Relaxed structures: Pm-3m FeRh(111) on P-3m1 Ge2Sb2Te5(0001)

1 cell of FeRh(111) on 1 of Ge2Sb2Te5(0001), with [01-1] along [11-20]; the film is strained by +0.5% and +0.5% in the plane and −0.6% along its normal. The learned potential PET-MAD placed the film on the substrate, for up to three pairs of terminations. DFT then relaxed up to 6 Å on each side of the interface, with the rest of the substrate held and the rest of the film rigid, and the same atoms of each slab alone.

The interface (7 Fe, 4 Ge, 7 Rh, 4 Sb and 10 Te atoms), relaxed in r2SCAN+rVV10:
32
Lattice="4.2433 0 0 -2.1216 3.6748 0 0 0 57.6" pbc="T T F"
Te 2.125 1.227 6.723
Sb 0.006 0.004 8.429
Te 0.002 2.452 10.445
Ge 2.122 1.225 12.104
Te 0 0 13.823
Ge 0 2.45 15.542
Te 2.122 1.225 17.201
Sb 0 0 19.23
Te 0 2.45 20.933
Te 2.122 1.225 24.043
Sb 0 0 25.746
Te 0 2.45 27.775
Ge 2.122 1.225 29.435
Te 0 0 31.153
Ge 0 2.45 32.872
Te 2.129 1.221 34.553
Sb 4.222 0.012 36.576
Te 0.021 2.436 38.637
Fe -2.1 3.66 39.907
Rh 2.144 1.211 40.876
Fe 0.019 2.438 41.557
Rh -2.101 3.662 42.49
Fe 2.139 1.214 43.344
Rh 0.019 2.438 44.179
Fe -2.102 3.662 45.052
Rh 2.141 1.212 45.903
Fe 0.02 2.437 46.759
Rh -2.102 3.662 47.616
Fe 2.141 1.212 48.472
Rh 0.02 2.437 49.329
Fe -2.102 3.662 50.185
Rh 2.141 1.212 51.041

The slab of P-3m1 Ge2Sb2Te5(0001) alone (4 Ge, 4 Sb and 10 Te atoms), relaxed in r2SCAN+rVV10:
18
Lattice="4.2433 0 0 -2.1216 3.6748 0 0 0 44.8" pbc="T T F"
Te 2.125 1.227 6.636
Sb 0.006 0.004 8.342
Te 0.002 2.452 10.358
Ge 2.122 1.225 12.018
Te 0 0 13.737
Ge 0 2.45 15.455
Te 2.122 1.225 17.115
Sb 0 0 19.144
Te 0 2.45 20.847
Te 2.122 1.225 23.957
Sb 0 0 25.66
Te 0 2.45 27.689
Ge 2.122 1.225 29.348
Te 0 0 31.067
Ge 0 2.45 32.786
Te 2.144 1.212 34.464
Sb 4.224 0.01 36.474
Te 0.02 2.437 38.18

The strained slab of Pm-3m FeRh(111) alone (7 Fe and 7 Rh atoms), relaxed in r2SCAN+rVV10:
14
Lattice="4.2433 0 0 -2.1216 3.6748 0 0 0 25.6" pbc="T T F"
Fe 4.237 0 7.407
Rh 2.122 1.222 8.191
Fe -0.004 2.45 8.745
Rh 2.12 3.673 9.846
Fe 2.114 1.226 10.654
Rh -0.004 2.449 11.508
Fe 4.235 0.002 12.388
Rh 2.114 1.226 13.228
Fe -0.007 2.451 14.085
Rh 4.236 0.001 14.941
Fe 2.114 1.226 15.797
Rh -0.007 2.451 16.654
Fe 4.236 0.001 17.51
Rh 2.114 1.226 18.367

The interface (7 Fe, 4 Ge, 7 Rh, 4 Sb and 10 Te atoms), relaxed in r2SCAN+rVV10:
32
Lattice="4.2433 0 0 -2.1216 3.6748 0 0 0 57.6" pbc="T T F"
Te 2.125 1.227 6.522
Sb 0.006 0.004 8.228
Te 0.002 2.452 10.244
Ge 2.122 1.225 11.903
Te 0 0 13.622
Ge 0 2.45 15.341
Te 2.122 1.225 17
Sb 0 0 19.03
Te 0 2.45 20.732
Te 2.122 1.225 23.843
Sb 0 0 25.545
Te 0 2.45 27.575
Ge 2.122 1.225 29.234
Te 0 0 30.953
Ge 0 2.45 32.671
Te 2.172 1.223 34.37
Sb 1.875 3.538 36.284
Te -0.273 2.237 38.344
Rh 1.745 0.96 39.693
Fe 1.749 3.41 40.39
Rh -0.359 2.191 41.328
Fe 1.761 0.964 42.165
Rh 1.761 3.415 42.996
Fe -0.358 2.19 43.858
Rh 1.764 0.967 44.722
Fe 1.766 3.418 45.577
Rh -0.356 2.193 46.433
Fe 1.766 0.968 47.289
Rh 1.766 3.418 48.146
Fe -0.356 2.193 49.002
Rh 1.766 0.968 49.859
Fe 1.766 3.418 50.715

The strained slab of Pm-3m FeRh(111) alone (7 Fe and 7 Rh atoms), relaxed in r2SCAN+rVV10:
14
Lattice="4.2433 0 0 -2.1216 3.6748 0 0 0 25.6" pbc="T T F"
Rh 1.124 0.639 7.397
Fe 1.119 3.091 8.087
Rh -1.002 1.866 8.944
Fe 1.119 0.642 9.783
Rh 1.121 3.09 10.669
Fe -1.002 1.866 11.496
Rh 1.118 0.642 12.374
Fe 1.12 3.091 13.228
Rh -1.002 1.866 14.085
Fe 1.12 0.641 14.941
Rh 1.12 3.091 15.797
Fe -1.002 1.866 16.654
Rh 1.12 0.641 17.51
Fe 1.12 3.091 18.367
